Relaxed surfaces of TiSnF6 (P1)

Miller indices refer to the conventional cell with roughly a = 4.9 Å, b = 14.5 Å, c = 5.1 Å, alpha = 98.1°, beta = 99.9°, gamma = 96.1°. A slab's termination, or an adsorbate's site, needn't be the most stable one. Unless it was free, the lattice is the bulk crystal's, which may come from another functional.

A (001) slab (54 F, 9 Sn and 9 Ti atoms), relaxed in r2SCAN with the first 24 atoms held:
72
Lattice="4.9281 0 0 1.5501 14.4052 0 0 0 29.0161" pbc="T T F"
Sn 2.138 7.798 12.313
Sn 1.957 3.11 12.539
F 5.441 6.473 12.938
F 5.413 11.539 13.012
F 4.992 1.715 13.066
F 3.324 4.809 13.137
F 4.524 14.312 13.085
F 3.489 9.864 13.428
F 0.989 8.961 13.718
F 0.797 4.152 14.019
F 2.782 2.182 14.324
F 1.862 13.73 14.289
Ti 4.111 0.746 14.367
Ti 4.492 5.627 14.427
F 3.314 7.021 14.44
Ti 4.896 10.412 14.483
F 3.933 11.829 15.188
F 1.43 10.832 15.491
F 0.772 6.373 15.562
F 5.079 1.463 15.711
F 4.56 14.312 15.725
F 3.78 4.647 15.762
F 4.41 9.263 15.906
Sn 2.936 13.305 16.703
Sn 3.237 7.35 7.643
Sn 3.029 2.11 7.721
F 1.666 5.679 7.867
F 5.428 14.17 7.937
F 4.609 3.888 7.961
F 1.562 10.35 8.073
F 1.24 0.912 8.261
F 4.383 8.912 8.629
F 1.954 3.396 9.137
F 4.293 6.218 9.121
F 1.928 8.015 9.08
F 2.491 12.782 9.239
Ti 0.675 4.81 9.299
Ti 1.629 14.321 9.41
F 3.931 1.621 9.538
Ti 5.858 9.711 9.604
F 4.838 11.096 10.192
F 1.735 5.655 10.496
F 4.709 4.013 10.63
F 5.291 13.599 10.631
F 2.335 10.116 10.668
F 1.105 0.464 10.817
F 5.334 8.525 11.041
Sn 3.812 12.558 11.856
Sn 1.269 8.408 17.261
Sn 0.95 4.046 17.623
F 4.541 12.325 17.834
F 4.532 7.237 17.937
F 2.028 0.68 18.129
F 2.332 5.642 18.11
F 2.698 10.596 18.119
F 3.984 2.462 18.263
F 5.149 9.758 18.712
F 4.7 4.977 19.118
F 2.339 7.894 19.3
Ti 4.001 11.087 19.288
F 1.717 3.02 19.417
F 4.174 0.069 19.499
Ti 2.952 1.605 19.509
Ti 3.523 6.482 19.535
F 2.895 12.68 19.718
F 5.355 11.929 20.334
F 4.649 7.312 20.587
F 1.784 0.656 20.723
F 2.645 5.565 20.74
F 3.318 10.312 20.708
F 3.874 2.145 20.929
Sn 1.708 13.591 21.169

A (101) slab (72 F, 12 Sn and 12 Ti atoms), relaxed in r2SCAN with the first 36 atoms held:
96
Lattice="7.7207 0 0 -0.2265 14.4866 0 0 0 27.4976" pbc="T T F"
F 2.242 8.034 11.605
F 2.201 12.812 11.744
F 5.357 2.917 11.996
Sn 0.735 6.518 12.074
Ti 4.033 4.204 12.17
Ti 3.837 9.002 12.197
Ti 3.613 13.892 12.244
F 2.625 5.515 12.336
Sn 7.232 1.586 12.419
Sn 0.561 11.197 12.454
F 5.468 0.384 12.638
F 5.141 10.072 12.833
F 2.495 10.316 12.774
F 2.793 0.682 13.003
F 5.205 5.416 13.028
F 0.626 4.318 13.65
F 0.072 9.353 13.669
F -0.173 14.262 13.742
F 3.611 3.622 13.848
F 3.722 8.128 13.788
F 3.811 13.079 13.843
F 6.781 2.422 14.446
F 0.99 12.038 14.412
F 1.133 7.172 14.509
F 6.218 7.448 14.755
F 6.177 12.226 14.894
F 1.612 2.332 15.146
Sn 4.711 5.933 15.224
Ti 0.289 3.618 15.32
Ti 0.093 8.416 15.348
Ti -0.131 13.306 15.394
F 6.601 4.929 15.486
Sn 3.487 1 15.569
Sn 4.537 10.611 15.604
F 1.497 14.284 15.788
F 6.471 9.73 15.924
F 0.56 5.777 7.549
F 7.49 0.941 7.736
F 6.91 10.863 7.993
F 0.854 8.686 8.206
F 6.745 3.79 8.503
F 1.811 3.842 8.845
F 5.832 8.727 8.828
F 0.998 13.466 8.847
F 5.974 13.446 8.976
Ti 0.279 4.901 9.061
Sn 4.639 6.993 9.228
Ti 7.556 9.673 9.232
Ti 7.653 0.121 9.3
Sn 3.246 2.113 9.28
Sn 4.733 11.676 9.257
F 6.547 6.238 9.485
F 1.376 1.401 9.79
F 1.377 6.265 10.01
F 1.142 10.703 9.994
F 6.513 1.415 10.165
F 6.286 10.869 10.359
F 4.441 4.972 10.525
F 3.797 9.835 10.543
F 3.743 0.404 10.608
F 7.504 8.661 10.791
F 0.077 4.408 10.902
F -0.188 14.051 11.145
F 2.893 3.02 11.241
F 4.669 12.648 11.248
F 4.849 7.651 11.349
F 1.306 9.608 16.213
F 6.893 0.118 16.416
F 1.294 4.79 16.404
F 4.271 3.755 16.789
F 3.913 13.651 16.866
F 7.481 2.799 17.015
F -0.047 7.552 16.965
F 4.21 8.843 16.997
F 0.18 12.34 16.952
F 2.55 6.873 17.319
F 5.176 11.496 17.446
F 2.795 1.774 17.504
F 2.628 11.551 17.782
F 5.071 6.569 17.911
F 5.293 1.611 18.012
Sn 0.902 10.486 18.22
Sn 7.263 1.066 18.338
Sn 1.117 5.814 18.381
Ti 3.991 3.027 18.496
Ti 3.918 7.804 18.554
Ti 4.097 12.753 18.552
F 2.568 4.254 18.748
F 2.395 9.035 18.816
F 5.649 13.7 18.94
F 5.359 3.906 19.219
F 2.837 13.758 19.273
F 5.018 8.631 19.637
F 3.014 6.727 19.746
F 4.235 11.604 19.892
F 3.522 2.156 19.973

A (110) slab (54 F, 9 Sn and 9 Ti atoms), relaxed in r2SCAN with the first 33 atoms held:
72
Lattice="5.1065 0 0 -0.9331 15.7673 0 0 0 29.5844" pbc="T T F"
Ti 3.885 9.066 11.893
F 0.063 10.329 11.957
F 2.389 7.814 12.057
Sn 1.504 0.827 12.341
F 2.017 14.805 12.522
Sn 1.678 5.894 12.828
F -0.229 7.947 12.927
F -0.53 14.942 13.157
F 4.737 1.655 13.469
F 2.818 3.519 13.458
F 3.045 9.858 13.483
Ti 3.178 13.64 13.489
F 1.894 12.316 13.588
F 2.307 1.168 14.402
F -0.695 12.66 14.37
Sn 1.24 10.226 14.591
Ti 3.666 2.491 14.729
F 3.415 6.224 14.668
F 2.685 14.445 15.041
F -0.138 3.817 15.081
F 1.82 8.146 15.262
F 2.521 3.329 16.04
F 4.439 1.552 16.09
F 2.686 10.82 16.102
Ti 2.98 6.988 16.268
F 4.264 8.251 16.332
F 1.483 5.736 16.432
Sn -0.335 14.516 16.716
F 1.112 12.727 16.897
Sn 0.773 3.816 17.204
F 3.972 5.868 17.302
F 3.671 12.864 17.533
F 0.989 10.238 17.963
F -0.228 14.918 7.525
Sn 2.522 2.544 8.211
F 3.807 0.65 8.368
F 3.77 5.119 8.834
F 1.234 1.159 9.116
Ti -0.877 15.316 9.135
F 0.856 3.788 9.175
F 3.161 13.743 9.243
F 3.481 2.918 10.046
F 0.509 14.484 10.05
Ti 4.636 4.54 10.309
F 4.315 8.385 10.33
Sn 1.88 12.335 10.501
F 0.617 5.972 10.723
F 4.634 0.235 10.783
F 2.778 10.396 10.903
F 3.283 5.285 11.455
F 0.282 3.647 11.723
F 3.543 12.872 11.716
F 1.88 1.354 17.792
F 2.131 7.853 17.804
Ti 2.309 11.598 17.912
F 2.962 15.367 17.991
F 3.493 10.414 18.601
Sn 0.172 8.246 18.671
F 2.398 4.296 18.784
F 0.506 14.757 18.763
Ti 2.661 0.38 19.152
F 1.824 12.304 19.441
F 3.891 1.867 19.463
F 0.91 6.283 19.483
F 1.385 1.211 20.327
F 3.41 6.307 20.333
F 0.507 3.836 20.431
Ti 2.082 5.134 20.481
F 2.483 15.436 20.628
F 3.039 3.735 21.31
Sn 4.764 2.198 21.365
F 1.41 5.697 22.023

A (1-30) slab (72 F, 12 Sn and 12 Ti atoms), relaxed in r2SCAN with the first 36 atoms held:
96
Lattice="5.1065 0 0 0.5521 19.0241 0 0 0 28.5518" pbc="T T F"
F 4.912 17.399 12.163
Sn 3.163 18.66 12.172
F 3.073 5.003 12.408
F 1.807 11.446 12.425
Ti 0.95 15.864 12.421
Ti 3.913 3.229 12.513
Sn 1.268 6.166 12.504
F 2.714 7.789 12.549
F 4.348 1.458 12.589
Ti 2.301 9.702 12.558
F 2.021 14.377 12.696
Sn 3.894 13.014 13.016
F 4.698 15.045 13.51
F 2.416 2.89 13.729
F 1.016 9.274 13.814
F 3.534 10.129 13.804
F 1.723 16.748 13.818
F 4.905 3.742 13.948
F 4.304 18.308 14.603
F 1.848 5.969 14.68
F 5.341 12.48 14.733
F 2.794 13.118 14.856
F 0.795 0.895 14.966
F 4.292 6.995 15.003
F 3.454 1.586 15.79
Sn 1.706 2.847 15.798
Ti 4.599 0.052 16.048
F 2.167 8.214 16.035
Ti 3.008 6.441 16.14
Sn 0.363 9.378 16.13
F 0.902 14.657 16.051
F 3.443 4.67 16.216
F 1.809 11.001 16.175
Ti 1.396 12.913 16.184
F 1.116 17.588 16.323
Sn 2.989 16.226 16.643
F 1.068 11.83 7.157
F 3.906 7.019 7.439
F 2.897 13.851 7.504
F 4.501 18.894 7.621
F 1.622 5.636 7.808
F 1.359 0.632 8.095
Ti 1.85 12.597 8.529
F 0.47 14.047 8.541
F 3.201 11.424 8.664
Ti 2.821 6.545 8.757
F 1.91 8.175 8.774
Sn 2.587 2.942 8.889
Sn 3.893 15.268 8.912
Ti 5.048 0.015 9.01
F 4.44 1.997 9.081
F 3.688 4.822 9.119
F 0.889 17.284 9.065
Sn 4.951 9.356 9.381
F 0.868 11.781 9.837
F 4.172 7.402 9.96
F 2.826 13.733 9.962
F 4.019 18.839 10.223
F 1.847 6.153 10.404
F 0.885 0.375 10.637
F 5.151 15.058 10.997
F 2.713 2.783 11.054
F 3.519 9.901 11.145
F 0.974 9.175 11.226
F 2.272 16.627 11.342
F 5.191 3.761 11.389
F 3.78 18.357 17.129
F 1.52 6.054 17.368
F 5.181 12.485 17.428
F 2.624 13.333 17.466
F 0.375 0.889 17.551
F 4.043 6.882 17.615
F 4.594 15.853 18.206
F 1.112 9.149 18.311
F 2.784 2.443 18.442
F 2.027 16.563 18.487
F 4.79 4.25 18.612
F 3.3 10.701 18.575
Sn 0.536 6.085 19.291
Sn 4.163 12.409 19.505
F 5.19 18.094 19.467
Sn 1.209 0.354 19.56
F 2.341 4.748 19.644
F 0.877 11.325 19.721
F 3.095 8.257 19.809
F 1.105 14.419 19.801
Ti 0.514 16.12 19.817
Ti 3.556 3.319 19.908
Ti 2.065 9.712 19.881
F 4.871 1.888 20.006
F 4.22 15.855 20.84
F 0.915 9.038 21.033
F 3.091 10.729 21.026
F 1.597 16.864 21.037
F 2.505 2.463 21.063
F 4.498 4.328 21.084

A (02-1) slab (54 F, 9 Sn and 9 Ti atoms), relaxed in r2SCAN with the first 28 atoms held:
72
Lattice="4.9281 0 0 -1.5018 16.2766 0 0 0 29.3913" pbc="T T F"
F 1.862 7.945 12.342
F 1.341 13.695 12.363
F 2.376 0.105 12.762
F 1.614 10.585 12.83
Ti 0.733 9.024 13.271
Sn 3.507 12.012 13.263
F 3.26 15.184 13.257
F 0.051 2.083 13.373
F 2.551 2.976 13.694
F -0.368 7.53 13.835
Sn 2.936 6.136 13.996
F -0.596 10.188 14.112
F 4.475 4.557 14.386
F 1.701 8.772 14.772
F -0.054 12.994 14.773
Ti 3.958 2.766 14.864
F 2.347 11.935 15.071
F 3.472 0.989 15.292
F 2.063 14.434 15.63
F 0.492 2.485 15.92
Sn -1.24 15.866 15.943
F 3.586 6.71 16.135
F 2.995 3.46 16.287
Ti 1.114 12.856 16.294
F 0.924 5.515 16.734
F 0.402 11.265 16.755
F 0.676 8.156 17.222
F -0.064 13.952 17.154
F 0.537 11.786 7.297
F 2.409 9.893 7.744
F 2.758 12.471 8.577
Ti 1.485 11.136 8.65
F 0.129 9.813 9.112
Sn -0.496 14.138 9.062
F 0.748 4.285 9.168
F 3.254 5.398 9.486
F 0.446 12.389 9.811
Sn 3.509 8.524 9.888
F 0.439 6.838 10.139
F 2.434 10.444 10.23
F 0.966 15.218 10.279
Ti -0.199 5.11 10.425
F 3.352 14.13 10.815
F 4.163 3.321 11.023
F 4.482 0.429 11.085
Sn 1.207 2.384 11.57
F 1.22 4.589 11.734
F -0.425 9.179 11.714
Ti 2.049 15.322 11.912
F 3.835 5.828 12.009
Sn 2.391 9.363 17.536
Ti -0.254 6.467 17.725
F 2.315 12.79 17.695
F 2.658 15.985 17.766
F 1.851 1.026 17.936
Sn 1.975 3.284 18.238
F 3.649 5.035 18.269
F 3.318 7.699 18.471
F 3.85 2.27 18.644
F 0.694 6.46 19.217
F -0.839 11.321 19.207
Ti 3.188 0.489 19.335
F 1.327 9.702 19.387
F 0.954 15.144 19.602
Sn 3.268 13.166 19.881
F 4.644 0.244 20.3
F 1.476 12.142 20.279
F 2.244 1.48 20.474
Ti 0.291 10.557 20.77
F 4.071 9.243 20.871
F -0.768 11.875 21.595
F 1.328 10.199 22.122
